Relaxed structures from a DFT study of the gas-phase silylation MoCp(CO)2(NO) + SiH4 → Mo(SiH3)(CO)2(NO) + CpH

They can include metastable forms and fragments. Learned potentials proposed many of the starting structures.

A free molecule (2 C, 3 H, 1 Mo, 1 N, 3 O and 1 Si atoms, singlet), relaxed in ωB97X-D3(BJ):
11
pbc="F F F"
Mo 0.176 -0.12 0.543
C -0.991 -1.56 1.411
O -1.635 -2.401 1.832
C -0.041 -0.973 -1.199
O -0.142 -1.47 -2.227
N 1.719 -1 0.732
O 2.749 -1.53 0.812
Si -0.005 2.072 -0.472
H -0.097 3.379 0.25
H -1.269 1.239 0.177
H -0.463 2.366 -1.86

The products' complex (7 C, 9 H, 1 Mo, 1 N, 3 O and 1 Si atoms, singlet), relaxed in ωB97X-D3(BJ):
22
pbc="F F F"
Mo 0.639 0.241 -0.536
C -0.861 1.636 0.581
H -0.603 2.623 0.969
C -1.421 0.51 1.439
H -2.463 0.696 1.775
C -1.323 -0.573 0.369
H -1.631 -1.605 0.555
C -1.589 0.043 -0.914
H -1.978 -0.443 -1.808
C -1.301 1.434 -0.752
H -1.373 2.188 -1.536
C 1.262 1.336 -2.161
O 1.662 1.897 -3.07
C 1.227 -1.355 -1.671
O 1.56 -2.24 -2.312
N 2.066 0.699 0.475
O 2.91 1.009 1.207
Si 0.913 -1.765 1.017
H -0.812 0.286 2.324
H 0.453 -1.536 2.414
H 2.374 -2.055 1.103
H 0.288 -3.026 0.53
